Relaxed point defects in CaYMg6 (P4/mmm)

Each is one defect in a periodic cell, named by the atoms that it adds and removes. Nearby atoms may have rearranged, and its site needn't be the most stable one. Unless it was free, the lattice is the bulk crystal's, which may come from another functional.

One Ca vacancy (Ca5Mg36Y6), relaxed in r2SCAN:
47
Lattice="-5.2007 10.4014 0 -10.4014 5.2007 -7.4139 -10.4014 5.2007 7.4139" pbc="T T T"
Mg -10.381 7.517 -5.71
Mg -15.623 13.286 -5.71
Mg -13.002 10.401 -5.526
Y -12.966 7.762 -3.77
Y -13.038 13.041 -3.77
Y -7.801 7.801 -3.707
Mg -15.653 10.449 -3.695
Mg -10.351 10.354 -3.695
Mg -10.401 5.201 -3.597
Mg -5.251 2.652 -1.899
Mg -13.002 10.401 -1.904
Mg -20.753 18.15 -1.899
Mg -7.799 5.174 -1.846
Mg -10.424 7.808 -1.843
Mg -15.579 12.995 -1.843
Mg -18.204 15.629 -1.846
Mg -18.487 10.428 -1.689
Mg -7.517 10.375 -1.689
Mg -2.673 2.657 0
Ca -10.401 5.201 0
Ca -5.186 5.281 0
Mg -7.871 7.728 0
Mg -13.006 7.821 0
Ca -15.66 10.362 0
Ca -10.343 10.441 0
Mg -12.998 12.982 0
Mg -18.133 13.075 0
Ca -20.818 15.522 0
Mg -23.33 18.146 0
Mg -18.487 10.428 1.689
Mg -7.517 10.375 1.689
Mg -7.799 5.174 1.846
Mg -10.424 7.808 1.843
Mg -15.579 12.995 1.843
Mg -18.204 15.629 1.846
Mg -5.251 2.652 1.899
Mg -13.002 10.401 1.904
Mg -20.753 18.15 1.899
Mg -10.401 5.201 3.597
Y -7.801 7.801 3.707
Mg -15.653 10.449 3.695
Mg -10.351 10.354 3.695
Y -12.966 7.762 3.77
Y -13.038 13.041 3.77
Mg -13.002 10.401 5.526
Mg -10.381 7.517 5.71
Mg -15.623 13.286 5.71

One Y vacancy (Ca6Mg36Y5), relaxed in r2SCAN:
47
Lattice="-5.2007 10.4014 0 -10.4014 5.2007 -7.4139 -10.4014 5.2007 7.4139" pbc="T T T"
Mg -13.056 10.456 -5.572
Mg -15.606 12.964 -5.531
Mg -10.145 7.782 -5.34
Y -12.96 7.831 -3.707
Mg -15.594 10.377 -3.707
Mg -10.508 10.486 -3.707
Y -13.009 13.076 -3.707
Mg -15.695 15.505 -3.707
Mg -7.813 5.476 -2.067
Mg -10.145 7.782 -2.074
Mg -7.789 10.126 -2.067
Mg -5.201 2.6 -1.861
Mg -18.172 10.392 -1.887
Mg -15.606 12.964 -1.883
Mg -18.232 15.611 -1.887
Mg -15.602 7.801 -1.844
Mg -13.056 10.456 -1.842
Ca -5.226 5.224 -0.07
Ca -10.376 10.378 -0.07
Mg -18.202 13.002 -0.122
Ca 0 0 0
Mg -2.578 2.575 0.007
Ca -10.401 5.201 0
Mg -12.98 7.776 -0.007
Mg -13.024 13.027 0.007
Mg -23.425 18.227 -0.007
Mg -7.801 7.801 0.122
Ca -15.627 10.425 0.07
Ca -20.778 15.579 0.07
Mg -5.201 2.6 1.844
Mg -12.947 10.347 1.842
Mg -7.771 5.191 1.887
Mg -15.602 7.801 1.861
Mg -10.398 7.838 1.883
Mg -7.831 10.411 1.887
Mg -18.214 10.677 2.067
Mg -15.859 13.021 2.074
Mg -18.191 15.326 2.067
Mg -10.308 5.298 3.707
Y -12.995 7.727 3.707
Y -7.801 7.801 3.707
Mg -15.496 10.316 3.707
Mg -10.41 10.426 3.707
Y -13.043 12.971 3.707
Mg -15.859 13.021 5.34
Mg -10.398 7.838 5.531
Mg -12.947 10.347 5.572

One Mg vacancy (Ca6Mg35Y6), relaxed in r2SCAN:
47
Lattice="-5.2007 10.4014 0 -10.4014 5.2007 -7.4139 -10.4014 5.2007 7.4139" pbc="T T T"
Ca -10.411 5.602 -7.12
Mg -13.119 10.484 -5.569
Mg -15.573 13.037 -5.606
Y -12.765 7.796 -3.901
Y -8.038 7.806 -3.901
Mg -15.633 10.384 -3.687
Mg -10.387 10.44 -3.67
Y -18.128 12.983 -3.688
Y -13.002 13.002 -3.696
Mg -15.617 15.563 -3.67
Mg -5.252 2.628 -1.869
Mg -7.799 5.252 -1.925
Mg -7.718 10.349 -1.868
Mg -13.004 10.35 -1.925
Mg -15.551 12.974 -1.869
Mg -18.285 15.654 -1.868
Mg -20.684 18.029 -1.854
Mg -10.401 7.801 -1.784
Mg -18.305 10.408 -1.806
Mg -2.714 2.59 -0.053
Ca -5.217 5.222 -0.065
Ca -15.586 10.38 -0.065
Mg -18.089 13.012 -0.053
Mg -23.403 18.202 -0.051
Mg -12.987 7.824 0.026
Mg -7.815 7.778 0.026
Ca -10.424 10.45 -0.033
Mg -13.002 13.002 -0.006
Ca -15.58 15.553 -0.033
Ca -20.793 15.201 0.294
Mg -18.086 10.319 1.845
Mg -20.832 18.167 1.808
Mg -5.193 2.631 1.893
Mg -7.78 5.178 1.864
Mg -10.401 7.801 1.876
Mg -7.903 10.312 1.865
Mg -13.023 10.424 1.864
Mg -15.61 12.971 1.893
Mg -18.101 15.691 1.865
Mg -10.373 5.207 3.659
Y -13.076 7.819 3.725
Mg -15.571 10.419 3.727
Mg -10.429 10.395 3.659
Y -13.002 13.002 3.755
Mg -10.401 7.801 5.368
Mg -12.899 10.395 5.608
Mg -15.721 13.176 5.56
